Relaxed point defects in BaAgPoF (P4/nmm)

Each is one defect in a periodic cell, named by the atoms that it adds and removes. Nearby atoms may have rearranged, and its site needn't be the most stable one. Unless it was free, the lattice is the bulk crystal's, which may come from another functional.

One interstitial H atom (Ag12Ba12F12HPo12, charge +1), loosely relaxed in r2SCAN+rVV10:
49
Lattice="-4.6076 9.2152 0 -4.6076 0 -9.6488 -9.2152 -9.2152 0" pbc="T T T"
F -12.654 -5.772 -9.62
F -10.355 -3.48 -9.572
F -14.972 -3.428 -9.578
F -8.053 -1.163 -9.567
F -17.271 -1.133 -9.617
F -12.684 -1.135 -9.576
F -10.371 1.146 -9.569
F -5.74 1.142 -9.613
F -14.987 1.156 -9.624
F -12.687 3.453 -9.569
F -8.054 3.469 -9.566
F -10.37 5.757 -9.548
Ba -12.673 -8.065 -8.249
Ba -12.67 -3.457 -8.233
Ba -8.063 -3.462 -8.195
Ba -12.687 1.155 -8.182
Ba -8.049 1.154 -8.232
Ba -8.061 5.773 -8.199
Po -10.4 -5.715 -6.598
Po -14.999 -1.19 -6.599
Po -10.362 -1.176 -6.598
Po -5.769 -1.137 -6.599
Po -5.757 3.442 -6.625
Po -10.362 3.483 -6.591
Ag -10.883 -8.065 -5.037
Ag -8.075 -5.506 -4.866
Ag -12.678 -1.418 -4.864
Ag -10.006 1.155 -4.902
Ag -12.741 -5.747 -4.761
Ag -8.049 -1.194 -4.772
Ag -3.519 -1.156 -4.757
Ag -5.611 1.162 -4.758
Ag -8.029 3.488 -4.777
Ag -10.355 -3.441 -4.704
Ag -5.776 -3.413 -4.733
Ag -5.731 5.706 -4.725
Po -12.834 1.149 -3.243
H -10.928 1.154 -3.151
Po -12.655 -3.493 -2.867
Po -8.057 -3.425 -2.867
Po -7.946 1.147 -2.918
Po -8.061 5.765 -2.924
Po -3.417 1.157 -2.825
Ba -10.359 -5.727 -1.254
Ba -5.749 -1.173 -1.257
Ba -10.366 -1.139 -1.309
Ba -10.351 3.458 -1.315
Ba -5.764 3.472 -1.251
Ba -5.756 8.021 -1.273

One interstitial H atom (Ag12Ba12F12HPo12, charge -1), relaxed in r2SCAN+rVV10:
49
Lattice="-4.6076 9.2152 0 -4.6076 0 -9.6488 -9.2152 -9.2152 0" pbc="T T T"
F -8.061 -1.222 -9.624
F -5.677 1.12 -9.584
F -10.468 1.162 -9.572
F -8.092 3.53 -9.604
Ba -12.657 -3.465 -8.315
Ba -8.059 -3.486 -8.303
Ba -8.052 1.146 -8.35
Ba -8.052 5.801 -8.266
Ba -12.621 -8.066 -8.214
Ba -12.722 1.163 -8.202
Po -5.809 -1.207 -6.663
Po -10.359 -1.135 -6.717
Po -10.334 3.434 -6.691
Po -5.794 3.484 -6.745
Po -10.321 -5.644 -6.63
Po -14.896 -1.241 -6.634
H -3.402 1.169 -5.72
Ag -10.687 -8.048 -4.928
Ag -12.723 -5.919 -4.883
Ag -3.459 -0.972 -4.879
Ag -5.497 1.152 -4.888
Ag -12.593 3.545 -4.854
Ag -5.832 -3.51 -4.815
Ag -10.319 -3.339 -4.788
Ag -12.581 -1.268 -4.827
Ag -8.102 -1.246 -4.845
Ag -10.4 1.14 -4.796
Ag -8.037 3.556 -4.838
Ag -5.739 5.661 -4.773
Po -8.002 1.148 -3.115
Po -12.783 1.151 -3.122
Po -12.638 -3.533 -2.998
Po -8.092 5.84 -3.016
Po -8.076 -3.452 -2.917
Po -3.475 1.158 -2.63
Ba -10.389 -1.102 -1.412
Ba -10.36 3.411 -1.433
Ba -5.799 3.455 -1.35
Ba -5.733 8.054 -1.359
Ba -10.355 -5.775 -1.296
Ba -5.788 -1.137 -1.327
F -8.016 -5.776 -0.017
F -5.752 -3.487 -0.046
F -10.361 -3.418 -0.041
F -12.648 -1.137 -0.012
F -8.104 -1.115 -0.008
F -10.348 1.158 -0.014
F -8.098 3.425 -0.024
F -5.751 5.751 -0.013

One interstitial H atom (Ag12Ba12F12HPo12, atomic moments summing to 0.6 μB), relaxed in r2SCAN+rVV10:
49
Lattice="-4.6076 9.2152 0 -4.6076 0 -9.6488 -9.2152 -9.2152 0" pbc="T T T"
F -8.054 -1.182 -9.645
F -5.707 1.127 -9.622
F -10.426 1.164 -9.61
F -8.076 3.493 -9.623
F -10.358 5.765 -9.646
Ba -12.63 -8.079 -8.25
Ba -12.659 -3.466 -8.306
Ba -8.065 -3.463 -8.293
Ba -8.053 1.143 -8.302
Ba -8.049 5.784 -8.265
Ba -12.71 1.16 -8.247
Po -10.357 -1.148 -6.736
Po -10.343 3.448 -6.697
Po -5.767 3.45 -6.708
Po -10.332 -5.68 -6.635
Po -14.925 -1.211 -6.63
Po -5.776 -1.176 -6.644
H -12.43 -8.039 -5.524
Ag -10.653 -8.05 -4.879
Ag -12.713 -5.929 -4.856
Ag -8.11 -1.234 -4.856
Ag -3.466 -0.965 -4.856
Ag -12.59 3.551 -4.865
Ag -8.058 3.571 -4.85
Ag -5.829 -3.515 -4.827
Ag -10.314 -3.351 -4.804
Ag -12.567 -1.275 -4.837
Ag -10.409 1.132 -4.821
Ag -5.585 1.155 -4.824
Ag -5.753 5.671 -4.785
Po -12.801 1.153 -3.137
Po -8.028 1.161 -3.108
Po -12.647 -3.553 -3.013
Po -8.095 5.85 -3.034
Po -8.072 -3.457 -2.938
Po -3.499 1.159 -2.69
Ba -10.39 -1.119 -1.429
Ba -10.364 3.424 -1.446
Ba -5.73 8.043 -1.371
Ba -10.35 -5.757 -1.321
Ba -5.802 -1.151 -1.323
Ba -5.809 3.474 -1.347
F -8.024 -5.785 -0.019
F -5.754 -3.496 -0.031
F -10.363 -3.424 -0.017
F -12.65 -1.144 -0.021
F -8.117 -1.129 -0.009
F -10.368 1.153 -0.034
F -8.108 3.449 -0.02
